Relaxed surfaces of Ta7C6N2Li2 (P-3m1)

Miller indices refer to the conventional cell with roughly a = 3.1 Å, c = 20.8 Å. A slab's termination, or an adsorbate's site, needn't be the most stable one. Unless it was free, the lattice is the bulk crystal's, which may come from another functional.

A (0001) slab (6 C, 2 Li, 2 N and 7 Ta atoms), relaxed in r2SCAN:
17
Lattice="3.1511 0 0 -1.5756 2.7289 0 0 0 34.4358" pbc="T T F"
Li 0 1.819 7.377
N 1.576 0.91 8.296
Ta 0 0 9.527
C 0 1.819 10.768
Ta 1.576 0.91 12.033
C 0 0 13.356
Ta 0 1.819 14.65
C 1.576 0.91 15.927
Ta 0 0 17.218
C 0 1.819 18.509
Ta 1.576 0.91 19.786
C 0 0 21.08
Ta 0 1.819 22.403
C 1.576 0.91 23.668
Ta 0 0 24.909
N 0 1.819 26.14
Li 1.576 0.91 27.059

A (01-16) slab (30 C, 10 Li, 10 N and 35 Ta atoms), relaxed in r2SCAN:
85
Lattice="3.1511 0 0 0 26.5535 0 0 0 24.4976" pbc="T T F"
Li 0 8.577 7.304
C 1.576 4.343 7.367
N 1.576 7.35 7.369
C 1.576 1.235 7.618
Ta 0 5.848 7.551
Ta 0 2.799 7.714
Li 0 11.514 7.719
C 1.576 24.687 7.824
Ta 0 26.262 7.925
C 1.576 21.581 8.062
Ta 0 23.148 8.148
N 1.576 12.513 8.347
C 1.576 18.516 8.26
C 1.576 15.424 8.391
Ta 0 20.052 8.362
Ta 0 13.968 8.636
Ta 0 16.982 8.576
N 0 9.165 9.399
Ta 1.576 7.676 9.469
Li 1.576 10.476 9.494
C 0 6.109 9.605
Ta 1.576 4.538 9.714
C 0 2.959 9.808
Ta 1.576 1.402 9.924
C 0 26.397 10.022
Ta 1.576 24.828 10.137
C 0 23.287 10.251
Li 1.576 12.657 10.375
C 0 20.161 10.448
Ta 1.576 21.761 10.368
N 0 13.927 10.64
Ta 1.576 18.556 10.616
Ta 1.576 15.568 10.713
C 0 17.051 10.664
N 1.576 10.964 11.554
C 1.576 7.845 11.675
Ta 0 9.409 11.677
Ta 0 6.267 11.782
C 1.576 4.696 11.927
Li 0 12.166 11.884
Ta 0 3.125 12.035
C 1.576 1.56 12.137
Ta 0 0 12.249
C 1.576 24.993 12.361
Ta 0 23.428 12.463
Li 0 14.388 12.613
C 1.576 21.858 12.57
Ta 0 20.286 12.716
Ta 0 17.145 12.821
C 1.576 18.708 12.823
N 1.576 15.589 12.943
C 0 9.503 13.833
Ta 1.576 10.985 13.784
Ta 1.576 7.998 13.882
N 0 12.627 13.858
C 0 6.392 14.05
Ta 1.576 4.793 14.129
Li 1.576 13.896 14.123
C 0 3.266 14.247
Ta 1.576 1.726 14.36
C 0 0.156 14.475
Ta 1.576 25.152 14.574
C 0 23.595 14.69
Ta 1.576 22.015 14.784
C 0 20.444 14.893
Li 1.576 16.077 15.004
Ta 1.576 18.878 15.028
N 0 17.389 15.099
Ta 0 9.571 15.922
Ta 0 12.586 15.862
Ta 0 6.502 16.136
C 1.576 11.129 16.107
C 1.576 8.037 16.238
N 1.576 14.04 16.15
Ta 0 3.405 16.349
C 1.576 4.972 16.436
Ta 0 0.292 16.573
C 1.576 1.866 16.673
Li 0 15.04 16.779
Ta 0 23.755 16.783
Ta 0 20.705 16.947
C 1.576 25.318 16.879
N 1.576 19.204 17.129
C 1.576 22.21 17.131
Li 0 17.977 17.194
